Relaxed structures: Fm-3m Pt(100) on I4/mmm Ba2ZrS4(001)

13 cells of Pt(100) on 4 of Ba2ZrS4(001), with [05-1] along [010]; the film is strained by −1.2% and −1.2% in the plane and +1.9% along its normal. The learned potential PET-MAD placed the film on the substrate, for up to three pairs of terminations. DFT then relaxed up to 6 Å on each side of the interface, with the rest of the substrate held and the rest of the film rigid, and the same atoms of each slab alone.

The interface (Ba24Pt78S48Zr12), relaxed in r2SCAN+rVV10:
162
Lattice="9.917 0 0 0 9.917 0 0 0 46.08" pbc="T T F"
S 4.952 4.953 6.524
S 9.911 4.953 6.524
S 4.952 9.911 6.524
S 9.911 9.911 6.524
Ba 2.486 2.478 6.958
Ba 7.445 2.478 6.958
Ba 2.486 7.436 6.958
Ba 7.445 7.436 6.958
S 0.006 2.477 9.098
S 4.965 2.477 9.098
Zr 0.003 4.956 9.062
S 2.48 4.956 9.097
Zr 4.962 4.956 9.062
S 7.439 4.956 9.097
S 0.006 7.435 9.098
S 4.965 7.435 9.098
Zr 0.003 9.915 9.062
S 2.48 9.915 9.097
Zr 4.962 9.915 9.062
S 7.439 9.915 9.097
Ba 2.479 2.479 11.333
Ba 7.438 2.479 11.333
Ba 2.479 7.438 11.333
Ba 7.438 7.438 11.333
S 0 0 11.676
S 4.958 0 11.676
S 0 4.958 11.676
S 4.958 4.958 11.676
S 2.479 2.479 14.4
S 7.438 2.479 14.4
S 2.479 7.438 14.4
S 7.438 7.438 14.4
Ba 0 0 14.743
Ba 4.958 0 14.743
Ba 0 4.958 14.743
Ba 4.958 4.958 14.743
S 2.479 0 16.979
S 7.438 0 16.979
S 0 2.479 16.979
Zr 2.479 2.479 16.979
S 4.958 2.479 16.979
Zr 7.438 2.479 16.979
S 2.479 4.958 16.979
S 7.438 4.958 16.979
S 0 7.438 16.979
Zr 2.479 7.438 16.979
S 4.958 7.438 16.979
Zr 7.438 7.438 16.979
Ba 0 0 19.215
Ba 4.958 0 19.215
Ba 0 4.958 19.215
Ba 4.958 4.958 19.215
S 2.479 2.479 19.558
S 7.438 2.479 19.558
S 2.479 7.438 19.558
S 7.438 7.438 19.558
S 0 0 22.281
S 4.958 0 22.281
S 0 4.958 22.281
S 4.958 4.958 22.281
Ba 2.479 2.479 22.624
Ba 7.438 2.479 22.624
Ba 2.479 7.438 22.624
Ba 7.438 7.438 22.624
Zr 4.958 4.961 24.669
S 2.5 0.02 24.789
S 9.899 2.503 24.79
S 0.018 7.42 24.789
S 7.417 9.901 24.789
Zr 0 0.003 24.855
Zr 4.958 0.003 24.865
Zr 0 4.962 24.865
S 4.928 2.515 24.958
S 7.405 4.931 24.96
S 2.511 4.991 24.959
S 4.989 7.408 24.96
Ba 7.436 2.35 26.955
Ba 2.348 2.484 26.956
Ba 7.57 7.441 26.957
Ba 2.482 7.571 26.957
S 0 0.005 27.296
S 4.954 0.013 27.575
S 9.915 4.974 27.575
S 4.956 4.979 28.29
Pt 3.742 0.799 29.446
Pt 9.135 3.764 29.444
Pt 0.774 6.194 29.445
Pt 6.172 9.159 29.444
Pt 9.914 0.024 29.554
Pt 5.342 3.032 29.59
Pt 3.007 4.594 29.59
Pt 6.904 5.367 29.593
Pt 4.569 6.929 29.593
Pt 7.624 1.537 29.798
Pt 1.512 2.311 29.796
Pt 8.401 7.651 29.797
Pt 2.285 8.425 29.795
Pt 5.668 1.174 31.595
Pt 3.45 2.687 31.637
Pt 7.249 3.476 31.639
Pt 1.149 4.269 31.595
Pt 8.762 5.694 31.596
Pt 2.661 6.487 31.637
Pt 6.462 7.276 31.638
Pt 4.242 8.788 31.595
Pt 1.929 0.399 31.655
Pt 9.538 1.955 31.655
Pt 4.955 4.982 31.697
Pt 0.374 8.007 31.655
Pt 7.981 9.564 31.655
Pt 9.914 0.024 33.622
Pt 3.82 0.78 33.62
Pt 7.626 1.553 33.614
Pt 1.526 2.312 33.614
Pt 5.334 3.068 33.633
Pt 9.157 3.847 33.62
Pt 3.041 4.603 33.633
Pt 6.87 5.361 33.633
Pt 0.754 6.117 33.62
Pt 4.577 6.897 33.633
Pt 8.385 7.653 33.614
Pt 2.285 8.411 33.614
Pt 6.09 9.184 33.62
Pt 1.904 0.405 35.609
Pt 5.718 1.168 35.609
Pt 9.533 1.931 35.609
Pt 3.43 2.693 35.609
Pt 7.244 3.456 35.609
Pt 1.141 4.219 35.609
Pt 4.955 4.982 35.609
Pt 8.77 5.745 35.609
Pt 2.667 6.508 35.609
Pt 6.481 7.27 35.609
Pt 0.378 8.033 35.609
Pt 4.193 8.796 35.609
Pt 8.007 9.559 35.609
Pt 9.914 0.023 37.604
Pt 3.811 0.786 37.604
Pt 7.625 1.549 37.604
Pt 1.522 2.312 37.604
Pt 5.337 3.074 37.604
Pt 9.151 3.837 37.604
Pt 3.048 4.6 37.604
Pt 6.862 5.363 37.604
Pt 0.76 6.126 37.604
Pt 4.574 6.889 37.604
Pt 8.388 7.652 37.604
Pt 2.285 8.414 37.604
Pt 6.099 9.177 37.604
Pt 1.904 0.405 39.551
Pt 5.718 1.168 39.551
Pt 9.532 1.931 39.551
Pt 3.429 2.694 39.551
Pt 7.244 3.457 39.551
Pt 1.141 4.22 39.551
Pt 4.955 4.982 39.551
Pt 8.769 5.745 39.551
Pt 2.667 6.508 39.551
Pt 6.481 7.271 39.551
Pt 0.378 8.034 39.551
Pt 4.192 8.797 39.551
Pt 8.006 9.559 39.551

The strained slab of Fm-3m Pt(100) alone (Pt78), relaxed in r2SCAN+rVV10:
78
Lattice="9.917 0 0 0 9.917 0 0 0 23.04" pbc="T T F"
Pt 0 0.031 6.594
Pt 3.813 0.794 6.594
Pt 7.628 1.557 6.594
Pt 1.525 2.32 6.595
Pt 5.339 3.083 6.594
Pt 9.153 3.845 6.594
Pt 3.051 4.608 6.594
Pt 6.865 5.371 6.594
Pt 0.762 6.134 6.594
Pt 4.577 6.896 6.594
Pt 8.39 7.659 6.594
Pt 2.288 8.422 6.594
Pt 6.102 9.186 6.594
Pt 1.906 0.412 8.538
Pt 5.721 1.175 8.538
Pt 9.535 1.937 8.538
Pt 3.432 2.7 8.538
Pt 7.246 3.463 8.538
Pt 1.143 4.226 8.538
Pt 4.958 4.989 8.538
Pt 8.772 5.752 8.538
Pt 2.669 6.515 8.538
Pt 6.483 7.277 8.538
Pt 0.38 8.04 8.538
Pt 4.195 8.803 8.538
Pt 8.009 9.566 8.537
Pt 9.915 0.029 10.521
Pt 3.813 0.792 10.521
Pt 7.627 1.555 10.521
Pt 1.524 2.318 10.521
Pt 5.339 3.081 10.521
Pt 9.152 3.843 10.521
Pt 3.05 4.606 10.521
Pt 6.864 5.369 10.521
Pt 0.761 6.132 10.521
Pt 4.576 6.895 10.521
Pt 8.39 7.658 10.521
Pt 2.287 8.42 10.521
Pt 6.101 9.183 10.521
Pt 1.905 0.41 12.515
Pt 5.72 1.173 12.515
Pt 9.534 1.935 12.515
Pt 3.431 2.698 12.515
Pt 7.245 3.461 12.515
Pt 1.143 4.224 12.515
Pt 4.957 4.987 12.515
Pt 8.771 5.75 12.515
Pt 2.668 6.513 12.515
Pt 6.482 7.275 12.515
Pt 0.38 8.038 12.515
Pt 4.194 8.801 12.515
Pt 8.008 9.564 12.515
Pt 9.915 0.028 14.511
Pt 3.812 0.791 14.511
Pt 7.627 1.554 14.511
Pt 1.524 2.316 14.511
Pt 5.338 3.079 14.511
Pt 9.152 3.842 14.511
Pt 3.05 4.605 14.511
Pt 6.864 5.368 14.511
Pt 0.761 6.131 14.511
Pt 4.575 6.893 14.511
Pt 8.389 7.656 14.511
Pt 2.287 8.419 14.511
Pt 6.101 9.182 14.511
Pt 1.905 0.41 16.457
Pt 5.719 1.173 16.457
Pt 9.534 1.936 16.457
Pt 3.431 2.699 16.457
Pt 7.245 3.462 16.457
Pt 1.142 4.224 16.457
Pt 4.956 4.987 16.457
Pt 8.771 5.75 16.457
Pt 2.668 6.513 16.457
Pt 6.482 7.276 16.457
Pt 0.379 8.039 16.457
Pt 4.194 8.801 16.457
Pt 8.008 9.564 16.457
